Relaxed point defects in SeTeZn2 (I-42d)

Each is one defect in a periodic cell, named by the atoms that it adds and removes. Nearby atoms may have rearranged, and its site needn't be the most stable one. Unless it was free, the lattice is the bulk crystal's, which may come from another functional.

One Se vacancy (Se11Te12Zn24, charge +2), relaxed in r2SCAN+rVV10:
47
Lattice="2.9303 -8.791 -5.856 2.9303 8.791 -5.856 8.791 -2.9303 5.856" pbc="T T T"
Se 5.893 -2.992 -8.718
Te 8.82 -0.055 -8.743
Se 5.814 3.006 -8.722
Zn 7.312 -1.605 -7.264
Zn 4.432 1.589 -7.276
Zn 4.383 -4.266 -7.247
Te 5.89 -5.887 -5.873
Se 2.938 2.904 -5.859
Se 8.783 2.92 -5.862
Se 8.784 -2.943 -5.842
Te 5.899 0.017 -5.848
Te 11.732 -0.018 -5.813
Te 5.811 5.865 -5.805
Zn 7.48 -4.4 -4.372
Zn 4.309 -1.464 -4.434
Zn 10.074 -1.483 -4.394
Zn 7.487 1.472 -4.367
Zn 4.221 4.334 -4.379
Zn 4.599 -6.964 -3.981
Zn 12.983 -4.762 -4.021
Se 2.992 0.034 -2.984
Te 11.65 2.907 -2.966
Se 8.718 5.817 -3
Se 8.799 -5.879 -2.926
Te 5.856 -2.936 -2.929
Te 11.718 -2.883 -2.907
Se 8.802 -0.004 -2.927
Te 5.862 2.926 -2.925
Zn 9.895 -10.055 -1.877
Zn 1.804 -1.664 -1.864
Zn 10.235 -4.531 -1.468
Zn 7.326 -1.324 -1.494
Zn 4.445 1.295 -1.451
Zn 7.277 4.557 -1.462
Zn 7.347 -7.179 -1.433
Zn 4.405 -4.493 -1.41
Zn 10.273 1.266 -1.449
Te 8.787 2.93 -0.064
Se 11.718 -5.836 -0.006
Te 8.778 -2.931 -0.026
Se 5.888 -0.009 -0.006
Zn 10.41 -7.292 1.431
Zn 7.181 -4.378 1.396
Zn 10.394 -1.509 1.4
Zn 4.53 -1.439 1.394
Zn 7.183 1.484 1.443
Te 8.857 0.016 2.888

One Se vacancy (Se11Te12Zn24, charge -2), relaxed in r2SCAN+rVV10:
47
Lattice="2.9303 -8.791 -5.856 2.9303 8.791 -5.856 8.791 -2.9303 5.856" pbc="T T T"
Se 5.867 2.897 -8.751
Se 5.863 -2.915 -8.712
Te 8.839 -0.047 -8.724
Zn 4.433 -4.321 -7.303
Zn 7.391 -1.675 -7.267
Zn 4.359 1.65 -7.293
Te 5.865 -0.005 -5.856
Se 8.786 -3.024 -5.77
Se 2.944 3.01 -5.838
Te 5.652 -6.078 -5.743
Zn 7.353 -4.535 -4.39
Zn 13.857 -3.809 -4.35
Zn 4.223 -1.458 -4.402
Zn 10.163 -1.46 -4.384
Zn 7.44 1.488 -4.386
Zn 4.291 4.527 -4.385
Zn 3.798 -7.888 -4.315
Se 2.895 -0.001 -2.96
Se 8.799 -5.903 -2.919
Te 5.83 -2.941 -2.92
Te 11.712 -2.925 -2.873
Se 8.804 0.036 -2.929
Te 5.856 2.983 -2.905
Zn 7.33 -1.317 -1.486
Zn 0.879 -0.857 -1.538
Zn 4.321 1.359 -1.478
Zn 10.256 1.425 -1.457
Zn 7.432 -7.322 -1.412
Zn 4.271 -4.464 -1.425
Zn 10.25 -4.541 -1.448
Zn 7.413 4.543 -1.44
Te 8.98 -9.057 -0.1
Se 5.834 -5.897 -0.069
Te 2.743 -2.695 -0.119
Se 11.711 -5.902 0.003
Te 8.778 -2.925 0.013
Se 5.897 0.075 -0.037
Te 9.026 3.156 0.09
Zn 10.385 -7.462 1.423
Zn 7.133 -4.462 1.435
Zn 4.518 -1.454 1.392
Zn 7.319 1.576 1.395
Zn 10.425 -1.398 1.458
Te 8.809 -5.912 2.821
Se 5.847 -2.935 2.839
Te 8.772 0.019 2.905
Zn 7.843 -2.162 4.304

One Te vacancy (Se12Te11Zn24, charge +2), relaxed in r2SCAN+rVV10:
47
Lattice="2.9303 -8.791 -5.856 2.9303 8.791 -5.856 8.791 -2.9303 5.856" pbc="T T T"
Se 5.843 -2.957 -8.794
Te 8.755 0.044 -8.759
Zn 7.629 -1.928 -7.602
Zn 4.098 1.914 -7.632
Zn 4.415 -4.308 -7.316
Te 5.865 -5.888 -5.86
Se 8.804 -2.968 -5.818
Se 2.928 2.923 -5.829
Zn 4.227 -7.335 -4.434
Zn 7.443 -4.449 -4.398
Zn 13.366 -4.39 -4.44
Zn 10.159 -1.468 -4.41
Zn 4.279 4.416 -4.434
Zn 3.934 -1.76 -4.108
Zn 7.795 1.777 -4.098
Te 5.897 -2.898 -2.951
Se 8.783 -5.863 -2.924
Se 2.963 -5.836 -2.941
Te 11.748 -2.981 -2.923
Se 2.912 0.027 -2.927
Se 8.82 -0.027 -2.923
Te 5.821 2.902 -2.94
Se 8.766 5.855 -2.927
Zn 10.249 -10.404 -1.498
Zn 4.39 -4.484 -1.453
Zn 10.208 -4.524 -1.459
Zn 1.436 -1.322 -1.467
Zn 7.347 4.502 -1.462
Zn 7.363 -7.197 -1.446
Zn 7.307 -1.281 -1.437
Zn 4.409 1.283 -1.425
Zn 10.271 1.346 -1.447
Se 11.715 -5.867 -0.055
Te 8.805 -8.807 -0.011
Se 5.878 -5.835 -0.04
Te 2.933 -2.897 -0.004
Te 8.771 -2.921 -0.018
Se 5.862 0.003 0.034
Te 8.797 2.92 0.013
Zn 10.388 -7.324 1.432
Zn 10.349 -1.48 1.448
Zn 7.187 -4.362 1.469
Zn 4.53 -1.454 1.486
Zn 7.191 1.471 1.487
Te 8.791 -5.86 2.907
Te 8.792 -0.003 2.925
Se 8.781 -2.921 5.829

One Te vacancy (Se12Te11Zn24, charge -2), relaxed in r2SCAN+rVV10:
47
Lattice="2.9303 -8.791 -5.856 2.9303 8.791 -5.856 8.791 -2.9303 5.856" pbc="T T T"
Te 8.736 0.012 -8.792
Se 5.983 -2.843 -8.691
Se 5.821 2.848 -8.727
Zn 4.437 -4.194 -7.409
Zn 7.547 -0.697 -6.449
Zn 4.229 0.664 -6.33
Te 5.892 -5.847 -5.926
Se 8.813 -2.891 -5.918
Te 11.66 0.034 -5.871
Te 5.842 5.839 -5.885
Se 14.612 -2.919 -5.837
Se 2.998 2.865 -5.809
Zn 4.257 -1.146 -4.758
Zn 7.441 1.12 -4.846
Zn 7.451 -4.308 -4.462
Zn 4.244 -7.234 -4.402
Zn 13.371 -4.467 -4.318
Zn 10.16 -1.53 -4.337
Zn 4.236 4.394 -4.309
Te 5.8 -2.724 -3.145
Te 5.954 2.749 -3.121
Se 8.771 -5.815 -3.003
Te 11.844 -2.908 -2.854
Se 2.865 -0.022 -2.911
Se 8.823 -0.006 -2.931
Te 11.723 2.901 -2.949
Zn 4.379 -4.445 -1.682
Zn 7.297 4.451 -1.558
Zn 7.281 -7.122 -1.549
Zn 10.3 -4.56 -1.533
Zn 7.33 -1.328 -1.516
Zn 10.321 1.236 -1.453
Zn 4.403 1.317 -1.547
Zn 10.195 -10.4 -1.435
Zn 1.414 -1.317 -1.437
Se 5.831 -5.759 -0.126
Se 11.698 -5.917 -0.032
Te 8.8 -2.945 -0.042
Se 5.837 -0.02 -0.019
Te 8.825 2.916 -0.024
Zn 7.181 -4.428 1.411
Zn 7.166 1.473 1.417
Zn 10.463 -7.418 1.484
Zn 4.479 -1.474 1.455
Zn 10.362 -1.439 1.49
Se 5.85 -2.949 2.892
Te 8.732 0.012 2.942

One Te vacancy (Se12Te11Zn24, charge +1, atomic moments summing to 0.4 μB), loosely relaxed in r2SCAN+rVV10:
47
Lattice="2.9303 -8.791 -5.856 2.9303 8.791 -5.856 8.791 -2.9303 5.856" pbc="T T T"
Se 5.829 -2.949 -8.771
Te 8.735 0.022 -8.741
Se 5.863 2.891 -8.743
Zn 7.438 -1.777 -7.425
Zn 4.293 1.646 -7.365
Zn 4.366 -4.291 -7.31
Te 5.85 -5.878 -5.857
Se 2.94 -2.934 -5.854
Se 8.781 -2.946 -5.811
Se 2.938 2.917 -5.83
Zn 4.314 -1.374 -4.545
Zn 4.224 -7.33 -4.42
Zn 7.431 -4.429 -4.372
Zn 13.344 -4.4 -4.426
Zn 10.163 -1.473 -4.39
Zn 4.264 4.421 -4.41
Zn 7.711 1.702 -4.18
Te 5.85 -2.86 -3.001
Se 2.963 -0.011 -2.988
Se 8.771 -5.878 -2.922
Te 11.742 -2.988 -2.904
Se 8.801 -0.03 -2.922
Te 5.824 2.906 -2.933
Se 8.766 5.852 -2.931
Zn 10.251 -10.411 -1.489
Zn 4.387 -4.47 -1.512
Zn 1.477 -1.31 -1.506
Zn 10.279 1.331 -1.46
Zn 7.32 4.528 -1.46
Zn 7.342 -7.207 -1.441
Zn 10.227 -4.575 -1.442
Zn 7.283 -1.317 -1.446
Zn 4.363 1.283 -1.449
Te 8.81 -8.805 0.001
Se 5.857 -5.829 -0.048
Te 2.925 -2.911 -0.014
Te 8.784 -2.927 -0.018
Se 5.833 -0.001 0.025
Te 8.786 2.921 -0.004
Zn 10.408 -7.341 1.48
Zn 7.189 -4.374 1.459
Zn 4.503 -1.464 1.486
Zn 10.377 -1.48 1.47
Zn 7.176 1.464 1.472
Te 8.792 -5.859 2.913
Te 8.779 -0.012 2.919
Se 8.791 -2.938 5.828

One Te vacancy (Se12Te11Zn24, charge -3, atomic moments summing to 0.5 μB), relaxed in r2SCAN+rVV10:
47
Lattice="2.9303 -8.791 -5.856 2.9303 8.791 -5.856 8.791 -2.9303 5.856" pbc="T T T"
Se 5.951 -2.864 -8.741
Se 5.836 2.852 -8.731
Zn 4.423 -4.181 -7.408
Zn 7.108 -0.488 -6.656
Zn 4.705 0.329 -6.49
Te 5.889 -5.824 -5.923
Se 8.713 -2.786 -5.949
Te 11.666 0.025 -5.863
Se 3.097 2.777 -5.863
Te 5.847 5.828 -5.862
Se 14.601 -2.908 -5.818
Zn 7.444 1.098 -4.805
Zn 4.187 -1.132 -4.674
Zn 7.464 -4.264 -4.481
Zn 4.273 -7.239 -4.389
Zn 10.119 -1.553 -4.354
Zn 13.312 -4.464 -4.326
Zn 4.188 4.349 -4.334
Te 5.79 -2.745 -3.107
Te 5.956 2.777 -3.092
Se 8.781 -5.79 -3.011
Te 5.838 -8.768 -2.928
Te 11.83 -2.902 -2.858
Se 2.828 -0.011 -2.856
Se 8.851 -0.001 -2.903
Te 11.73 2.891 -2.935
Se 8.771 5.838 -2.934
Zn 4.39 -4.467 -1.647
Zn 7.313 -7.114 -1.54
Zn 10.306 -4.542 -1.52
Zn 7.344 -1.33 -1.521
Zn 4.406 1.336 -1.542
Zn 7.199 4.51 -1.498
Zn 10.212 -10.387 -1.447
Zn 1.395 -1.335 -1.394
Zn 10.378 1.191 -1.398
Se 5.864 -5.761 -0.103
Te 8.808 2.92 -0.056
Se 11.682 -5.921 -0.022
Te 8.807 -2.938 -0.017
Se 5.845 -0.014 -0.021
Zn 7.19 -4.418 1.44
Zn 7.177 1.494 1.413
Zn 10.463 -7.423 1.485
Zn 4.494 -1.474 1.465
Zn 10.429 -1.426 1.45
Te 8.754 0.012 2.911

One Zn vacancy (Se12Te12Zn23, charge -2), relaxed in r2SCAN+rVV10:
47
Lattice="2.9303 -8.791 -5.856 2.9303 8.791 -5.856 8.791 -2.9303 5.856" pbc="T T T"
Se 5.868 -2.916 -8.79
Zn 7.418 -1.542 -7.404
Zn 4.446 1.69 -7.358
Zn 4.501 -4.296 -7.271
Se 2.942 -2.946 -5.856
Se 8.799 -2.921 -5.87
Te 5.853 -0.01 -5.878
Se 3.003 -8.724 -5.815
Te 5.754 -5.947 -5.737
Zn 7.422 -4.438 -4.494
Zn 13.399 -4.336 -4.461
Zn 4.255 -1.465 -4.383
Zn 10.15 -1.469 -4.404
Zn 7.444 1.466 -4.418
Zn 4.265 4.424 -4.403
Te 5.76 -8.69 -3.062
Se 2.994 -5.938 -2.982
Se 8.774 -5.854 -2.934
Te 5.861 -2.951 -2.931
Te 11.746 -2.929 -2.922
Se 2.927 0.002 -2.918
Se 8.792 0.001 -2.942
Te 5.846 2.921 -2.924
Zn 7.276 -7.275 -1.532
Zn 4.305 -4.578 -1.506
Zn 10.275 -4.559 -1.476
Zn 7.305 -1.321 -1.485
Zn 10.262 1.337 -1.475
Zn 7.329 4.531 -1.47
Zn 10.294 -10.484 -1.418
Zn 1.391 -1.29 -1.431
Zn 4.326 1.399 -1.39
Te 8.81 -8.788 -0.012
Se 5.851 -5.874 -0.028
Te 2.942 -2.912 -0.01
Te 8.795 -2.931 -0.013
Se 5.855 -0.004 -0.002
Se 11.714 0.002 0.006
Te 8.8 2.933 0.012
Zn 7.173 -4.42 1.441
Zn 10.464 -7.393 1.52
Zn 10.386 -1.456 1.486
Zn 4.486 -1.415 1.541
Zn 7.178 1.46 1.475
Te 8.803 -5.869 2.903
Se 5.865 -2.945 2.912
Te 8.787 0.008 2.955

One Zn vacancy (Se12Te12Zn23, charge -1, atomic moments summing to 0.7 μB), relaxed in r2SCAN+rVV10:
47
Lattice="2.9303 -8.791 -5.856 2.9303 8.791 -5.856 8.791 -2.9303 5.856" pbc="T T T"
Se 5.84 -2.951 -8.765
Zn 7.326 -1.523 -7.398
Zn 4.415 1.694 -7.353
Zn 4.457 -4.332 -7.245
Se 8.785 -2.891 -5.906
Te 5.836 0.014 -5.87
Se 3.02 -8.731 -5.789
Se 2.943 -2.956 -5.841
Te 5.78 -6.01 -5.689
Zn 7.429 -4.418 -4.495
Zn 13.386 -4.348 -4.462
Zn 4.258 -1.468 -4.377
Zn 10.137 -1.468 -4.406
Zn 7.448 1.469 -4.407
Zn 4.257 4.427 -4.404
Te 5.82 -8.675 -3.044
Se 2.988 -5.955 -2.972
Se 8.795 -5.839 -2.942
Te 5.867 -2.952 -2.928
Te 11.745 -2.931 -2.932
Se 2.931 -0.009 -2.915
Se 8.793 0 -2.943
Te 5.841 2.929 -2.929
Zn 7.307 -7.198 -1.508
Zn 4.312 -4.578 -1.513
Zn 10.286 -4.55 -1.47
Zn 7.327 -1.332 -1.486
Zn 10.257 1.34 -1.48
Zn 7.318 4.537 -1.482
Zn 10.309 -10.496 -1.417
Zn 1.386 -1.29 -1.44
Zn 4.343 1.384 -1.409
Te 8.798 -8.807 -0.035
Se 5.848 -5.861 -0.017
Te 2.935 -2.915 -0.018
Te 8.807 -2.934 -0.004
Se 5.88 0.002 -0.012
Se 11.705 0.014 0.008
Te 8.789 2.939 0.004
Zn 7.177 -4.404 1.441
Zn 10.452 -7.403 1.503
Zn 10.408 -1.465 1.481
Zn 4.512 -1.427 1.466
Zn 7.192 1.463 1.477
Te 8.801 -5.87 2.898
Se 5.852 -2.925 2.914
Te 8.794 -0.014 2.959

One interstitial Se atom (Se13Te12Zn24, charge -2), loosely relaxed in r2SCAN+rVV10:
49
Lattice="2.9303 -8.791 -5.856 2.9303 8.791 -5.856 8.791 -2.9303 5.856" pbc="T T T"
Se 5.899 2.866 -8.801
Te 8.786 -0.009 -8.709
Se 5.961 -2.541 -8.315
Zn 4.685 1.135 -7.538
Zn 4.509 -4.085 -7.306
Zn 7.412 -1.445 -6.914
Te 5.848 5.814 -5.887
Te 5.867 -5.864 -5.843
Se 2.893 -2.943 -5.772
Te 11.728 -0.02 -5.81
Se 8.764 2.912 -5.8
Se 8.82 -2.829 -5.618
Te 5.95 0.102 -5.556
Zn 4.231 3.932 -4.934
Zn 13.227 -4.593 -4.69
Zn 4.293 -7.38 -4.413
Zn 7.479 -4.436 -4.353
Zn 4.243 -1.468 -4.357
Zn 10.207 -1.425 -4.189
Zn 7.486 1.623 -4.129
Te 11.78 -3.163 -3.073
Te 5.654 3.076 -2.997
Se 8.782 -5.885 -2.859
Te 5.867 -2.954 -2.906
Se 2.902 -0.02 -2.893
Te 11.656 2.905 -2.89
Se 8.806 0.033 -2.805
Zn 6.975 4.848 -1.601
Zn 10.311 -10.316 -1.518
Zn 4.406 -4.559 -1.46
Zn 1.429 -1.361 -1.455
Zn 4.382 1.346 -1.479
Zn 7.317 -7.198 -1.416
Zn 10.275 -4.536 -1.43
Zn 7.299 -1.323 -1.421
Zn 10.266 1.308 -1.258
Se 11.815 -0.665 -0.436
Te 8.239 3.073 -0.365
Te 8.751 -2.958 0.036
Se 5.798 -0.004 0.005
Se 10.899 1.951 0.934
Zn 4.473 -1.467 1.448
Zn 10.453 -1.469 1.42
Zn 7.178 1.538 1.408
Zn 10.359 -7.335 1.537
Zn 7.142 -4.399 1.505
Se 5.824 -2.863 2.921
Te 8.841 0.08 2.906
Se 8.766 -2.927 5.821

One interstitial Se atom (Se13Te12Zn24, charge -1, atomic moments summing to 0.6 μB), relaxed in r2SCAN+rVV10:
49
Lattice="2.9303 -8.791 -5.856 2.9303 8.791 -5.856 8.791 -2.9303 5.856" pbc="T T T"
Te 8.779 -0.057 -8.773
Se 5.886 2.869 -8.793
Se 5.514 -2.398 -8.044
Zn 4.577 1.242 -7.509
Zn 4.342 -4.255 -7.148
Zn 7.47 -1.558 -7.072
Te 5.877 -5.909 -5.822
Te 11.712 -0.026 -5.835
Se 8.78 2.899 -5.833
Se 8.869 -2.918 -5.737
Te 5.957 0.048 -5.673
Zn 4.398 4.063 -4.903
Zn 13.11 -4.419 -4.782
Se 2.346 5.119 -4.564
Zn 4.256 -7.381 -4.398
Zn 7.508 -4.439 -4.396
Zn 4.243 -1.48 -4.396
Zn 10.12 -1.398 -4.262
Zn 7.49 1.552 -4.215
Te 11.693 -3.063 -3.057
Te 5.906 -2.949 -2.971
Te 5.711 3.017 -2.998
Se 8.767 -5.904 -2.876
Se 2.919 -0.024 -2.92
Se 8.829 0.068 -2.817
Te 11.635 2.894 -2.827
Zn 7.123 4.718 -1.655
Zn 10.276 -10.33 -1.535
Zn 4.473 -4.576 -1.527
Zn 1.44 -1.345 -1.477
Zn 7.336 -1.326 -1.475
Zn 4.377 1.321 -1.487
Zn 7.298 -7.234 -1.44
Zn 10.263 -4.559 -1.44
Zn 10.306 1.359 -1.111
Se 11.804 -0.468 -0.304
Te 8.361 2.98 -0.276
Te 3.013 -2.948 -0.12
Te 8.775 -2.95 0.014
Se 5.833 -0.012 -0.025
Se 11.589 -5.893 0.149
Zn 4.523 -1.478 1.422
Zn 10.432 -1.484 1.446
Zn 7.147 1.486 1.448
Zn 7.189 -4.431 1.468
Zn 10.296 -7.367 1.586
Se 5.863 -2.898 2.878
Te 8.82 0.049 2.898
Se 8.777 -2.895 5.784

One interstitial Te atom (Se12Te13Zn24, charge -2), loosely relaxed in r2SCAN+rVV10:
49
Lattice="2.9303 -8.791 -5.856 2.9303 8.791 -5.856 8.791 -2.9303 5.856" pbc="T T T"
Zn 5.117 -1.441 -10.07
Se 6.228 -2.617 -8.203
Zn 4.594 1.163 -7.631
Zn 4.522 -4.093 -7.38
Zn 7.51 -1.244 -6.845
Se 3.021 -8.688 -5.884
Te 5.938 -5.812 -5.897
Te 5.822 5.794 -5.888
Se 2.941 -2.93 -5.826
Se 8.767 2.937 -5.83
Se 8.853 -2.762 -5.635
Te 5.868 0.173 -5.623
Zn 4.213 3.811 -5.008
Zn 4.373 -7.251 -4.429
Zn 7.527 -4.391 -4.385
Zn 4.254 -1.456 -4.377
Zn 10.283 -1.416 -4.217
Zn 7.502 1.609 -4.196
Te 11.801 -3.253 -3.175
Te 5.669 3.049 -3.077
Se 2.968 -5.895 -2.963
Te 5.895 -8.732 -2.883
Se 8.784 -5.871 -2.877
Te 5.867 -2.95 -2.94
Se 2.909 -0.005 -2.92
Se 8.79 -0.001 -2.888
Te 11.679 2.943 -2.934
Se 8.733 5.895 -2.932
Zn 6.901 4.841 -1.63
Zn 10.25 -10.354 -1.492
Zn 4.395 -4.529 -1.472
Zn 10.29 -4.536 -1.454
Zn 1.455 -1.346 -1.46
Zn 7.291 -1.316 -1.452
Zn 4.427 1.348 -1.514
Zn 7.337 -7.157 -1.413
Zn 10.127 1.408 -1.404
Se 11.707 -0.664 -0.543
Te 8.068 3.011 -0.411
Te 8.819 -8.769 0.04
Te 8.747 -2.955 -0.012
Se 5.762 -0.059 -0.011
Te 10.803 2.05 0.94
Zn 4.451 -1.507 1.447
Zn 10.436 -1.471 1.386
Zn 7.124 1.487 1.394
Zn 10.402 -7.299 1.505
Zn 7.149 -4.378 1.473
Te 8.792 0.021 2.928

One interstitial Te atom (Se12Te13Zn24, charge -1, atomic moments summing to 0.6 μB), loosely relaxed in r2SCAN+rVV10:
49
Lattice="2.9303 -8.791 -5.856 2.9303 8.791 -5.856 8.791 -2.9303 5.856" pbc="T T T"
Se 6.14 -2.729 -8.473
Zn 4.62 1.327 -7.475
Zn 4.522 -4.162 -7.37
Zn 7.509 -1.446 -7.034
Se 3.096 2.507 -6.097
Se 3.085 -8.654 -5.878
Te 5.971 -5.81 -5.88
Se 3.013 -2.928 -5.864
Te 5.784 5.797 -5.883
Se 8.766 2.93 -5.799
Se 8.884 -2.85 -5.695
Te 5.95 0.031 -5.701
Zn 3.92 4.419 -4.639
Zn 4.421 -7.248 -4.395
Zn 7.529 -4.388 -4.359
Zn 4.278 -1.459 -4.363
Zn 10.225 -1.399 -4.296
Zn 13.728 -4.183 -4.233
Zn 7.414 1.601 -4.231
Te 5.592 3.102 -3.115
Te 11.769 -3.058 -3.015
Te 5.923 -8.762 -2.872
Se 3.015 -5.882 -2.946
Te 5.887 -2.933 -2.907
Se 2.957 0.015 -2.927
Se 8.815 0.023 -2.918
Se 8.827 5.846 -2.897
Se 8.771 -5.854 -2.825
Zn 10.563 1.125 -1.622
Zn 7.078 4.763 -1.607
Zn 10.321 -10.354 -1.475
Zn 1.506 -1.306 -1.474
Zn 4.486 1.344 -1.478
Zn 7.328 -7.161 -1.376
Zn 4.414 -4.524 -1.439
Zn 10.308 -4.549 -1.425
Zn 7.33 -1.291 -1.437
Te 7.657 2.564 -0.557
Te 8.851 -8.778 0.021
Te 8.792 -2.934 -0.011
Se 5.684 -0.21 0.032
Te 10.281 2.394 0.59
Zn 10.503 -7.331 1.432
Zn 10.439 -1.484 1.413
Zn 7.204 -4.406 1.457
Zn 4.417 -1.623 1.517
Zn 6.941 1.328 1.562
Te 8.892 -5.849 2.842
Te 8.83 0.029 2.911

One interstitial Zn atom (Se12Te12Zn25, charge +2), relaxed in r2SCAN+rVV10:
49
Lattice="2.9303 -8.791 -5.856 2.9303 8.791 -5.856 8.791 -2.9303 5.856" pbc="T T T"
Se 5.865 -2.918 -8.788
Zn 4.49 1.532 -7.423
Zn 4.395 -4.233 -7.195
Zn 7.4 -1.503 -7.225
Te 5.881 -5.863 -5.844
Se 8.798 -2.93 -5.842
Te 5.839 0.013 -5.828
Se 2.93 2.915 -5.839
Zn 4.258 -7.296 -4.377
Zn 7.457 -4.383 -4.379
Zn 13.312 -4.29 -4.394
Zn 4.253 -1.47 -4.364
Zn 10.132 -1.444 -4.404
Zn 7.51 1.468 -4.426
Zn 4.425 4.396 -4.393
Te 5.862 -8.794 -2.951
Se 8.782 -0.016 -2.951
Se 2.939 -5.836 -2.933
Se 8.782 -5.842 -2.922
Te 5.864 -2.927 -2.928
Te 11.689 -2.923 -2.92
Se 2.936 -0.01 -2.901
Te 5.896 2.879 -2.913
Zn 10.264 1.309 -1.58
Zn 7.207 4.666 -1.594
Zn 7.317 -7.185 -1.489
Zn 4.426 -4.546 -1.468
Zn 1.458 -1.336 -1.469
Zn 7.325 -1.326 -1.486
Zn 10.246 -4.541 -1.449
Zn 4.389 1.313 -1.442
Zn 10.128 -10.538 -1.329
Te 8.794 -8.773 -0.008
Se 5.876 -5.869 -0.018
Se 11.705 -5.831 0.023
Te 2.964 -2.917 -0.032
Te 8.774 -2.929 -0.013
Se 0.031 0.005 0.006
Se 5.867 -0.012 -0.016
Te 8.753 2.943 -0.044
Zn 7.198 -4.425 1.439
Zn 4.543 -1.453 1.446
Zn 10.403 -7.327 1.459
Zn 10.377 -1.577 1.484
Zn 7.084 1.464 1.473
Zn 10.315 1.454 1.47
Te 8.804 -5.858 2.915
Se 5.873 -2.939 2.893
Te 8.744 -0.011 2.991

Te in place of one Zn atom (Se12Te13Zn23, charge +2), relaxed in r2SCAN+rVV10:
48
Lattice="2.9303 -8.791 -5.856 2.9303 8.791 -5.856 8.791 -2.9303 5.856" pbc="T T T"
Se 5.861 -2.939 -8.779
Te 8.944 -0.056 -8.682
Se 5.704 3.21 -8.573
Zn 4.33 -4.226 -7.365
Zn 7.253 -1.631 -7.269
Zn 4.33 1.613 -7.26
Te 6.029 -5.8 -5.962
Se 2.942 -2.923 -5.863
Se 8.79 -2.92 -5.867
Te 5.869 0.042 -5.87
Te 11.729 -0.033 -5.86
Se 8.787 2.935 -5.838
Te 5.825 5.895 -5.806
Te 4.156 -7.318 -4.381
Zn 13.256 -4.474 -4.363
Zn 4.291 -1.463 -4.432
Zn 10.108 -1.466 -4.379
Zn 7.478 1.462 -4.376
Zn 4.229 4.374 -4.389
Zn 7.538 -4.322 -4.293
Se 2.947 -0.017 -2.981
Te 11.659 2.909 -2.96
Se 8.833 -5.849 -2.92
Te 5.862 -2.905 -2.921
Te 11.748 -2.906 -2.945
Se 8.79 -0.007 -2.939
Te 5.848 2.932 -2.938
Se 8.75 5.847 -2.945
Zn 1.549 -1.44 -1.619
Zn 4.48 1.201 -1.551
Zn 10.201 -10.393 -1.538
Zn 10.291 -4.502 -1.464
Zn 7.371 -1.336 -1.468
Zn 10.224 1.309 -1.465
Zn 7.305 4.527 -1.467
Zn 7.416 -7.073 -1.382
Zn 4.465 -4.418 -1.349
Se 11.606 5.606 -0.224
Te 8.801 -2.944 0
Se 5.903 -0.007 -0.009
Se 11.681 0.02 0.015
Te 8.754 2.915 -0.019
Zn 10.328 -7.253 1.395
Zn 4.612 -1.503 1.374
Zn 10.39 -1.471 1.442
Zn 7.178 -4.372 1.452
Zn 7.199 1.46 1.478
Te 8.796 -0.026 2.93

Zn in place of one Se atom (Se11Te12Zn25, charge +4), loosely relaxed in r2SCAN+rVV10:
48
Lattice="2.9303 -8.791 -5.856 2.9303 8.791 -5.856 8.791 -2.9303 5.856" pbc="T T T"
Te 8.845 -0.102 -8.767
Se 5.923 -3.015 -8.732
Zn 4.422 -4.313 -7.29
Zn 7.333 -1.644 -7.286
Zn 4.472 1.579 -7.116
Te 5.91 -5.918 -5.911
Se 8.795 -2.99 -5.882
Se 2.995 -2.911 -5.913
Se 2.935 2.905 -5.851
Se 8.816 2.902 -5.854
Te 5.955 -0.028 -5.841
Te 5.774 5.88 -5.804
Zn 7.474 -4.421 -4.424
Zn 4.311 -1.451 -4.427
Zn 9.965 -1.512 -4.413
Zn 7.49 1.468 -4.364
Zn 4.252 4.292 -4.369
Zn 13.018 -1.189 -4.103
Zn 4.679 -6.978 -3.998
Zn 13.004 -4.84 -4.041
Se 8.833 -5.912 -3.013
Te 5.868 -2.962 -2.977
Se 3.008 0.029 -3
Te 11.656 2.895 -2.977
Se 8.71 5.784 -3.046
Se 2.917 -5.761 -2.882
Te 11.684 -2.955 -2.854
Se 8.817 -0.002 -2.941
Te 5.881 2.898 -2.931
Zn 9.943 -10.124 -1.981
Zn 1.815 -1.661 -1.897
Zn 7.209 -7.035 -1.631
Zn 7.335 -1.346 -1.552
Zn 10.284 1.249 -1.458
Zn 4.476 1.264 -1.471
Zn 7.298 4.525 -1.496
Zn 10.057 -4.742 -1.31
Zn 4.554 -4.33 -1.244
Te 8.755 -8.821 -0.083
Te 8.811 2.927 -0.097
Te 8.79 -2.925 -0.045
Se 5.923 -0.04 -0.05
Zn 4.568 -1.452 1.341
Zn 10.397 -7.162 1.36
Zn 7.216 -4.377 1.394
Zn 10.416 -1.531 1.4
Zn 7.25 1.42 1.374
Te 8.883 -0.004 2.867

Zn in place of one Se atom (Se11Te12Zn25, charge -2), relaxed in r2SCAN+rVV10:
48
Lattice="2.9303 -8.791 -5.856 2.9303 8.791 -5.856 8.791 -2.9303 5.856" pbc="T T T"
Zn 5.838 0.03 -11.332
Se 5.809 -2.973 -8.685
Te 8.832 0.046 -8.681
Se 5.905 2.996 -8.649
Zn 7.324 -1.606 -7.332
Zn 4.374 1.62 -7.33
Zn 4.426 -4.299 -7.209
Te 5.847 0.002 -5.855
Se 8.746 2.912 -5.898
Se 2.918 -2.956 -5.78
Se 8.831 -2.868 -5.823
Te 5.967 -5.816 -5.746
Zn 4.262 -7.278 -4.369
Zn 13.295 -4.434 -4.414
Zn 4.26 -1.456 -4.373
Zn 10.228 -1.428 -4.384
Zn 7.436 1.486 -4.392
Zn 4.224 4.506 -4.408
Zn 7.543 -4.338 -4.335
Se 2.924 0.06 -2.991
Te 11.671 2.892 -2.999
Te 5.83 2.983 -2.961
Se 8.708 5.855 -3.01
Te 5.851 -2.91 -2.873
Se 8.79 0.014 -2.95
Se 8.779 -5.862 -2.825
Te 11.663 -2.97 -2.833
Zn 0.913 -0.795 -1.75
Zn 4.352 1.371 -1.471
Zn 10.191 1.385 -1.451
Zn 7.316 4.56 -1.456
Zn 7.319 -1.284 -1.45
Zn 7.443 -7.313 -1.324
Zn 10.23 -4.523 -1.346
Zn 4.27 -4.365 -1.323
Te 9.057 -9.025 -0.056
Te 2.642 -2.656 -0.096
Se 5.776 -0.015 -0.008
Se 11.713 0.064 -0.03
Te 8.66 2.892 0.033
Te 8.732 -2.892 0.071
Zn 7.087 -4.446 1.446
Zn 4.379 -1.47 1.435
Zn 10.401 -1.356 1.447
Zn 10.399 -7.425 1.509
Zn 7.075 1.455 1.478
Te 8.782 0.074 2.925
Zn 7.773 -2.088 4.122
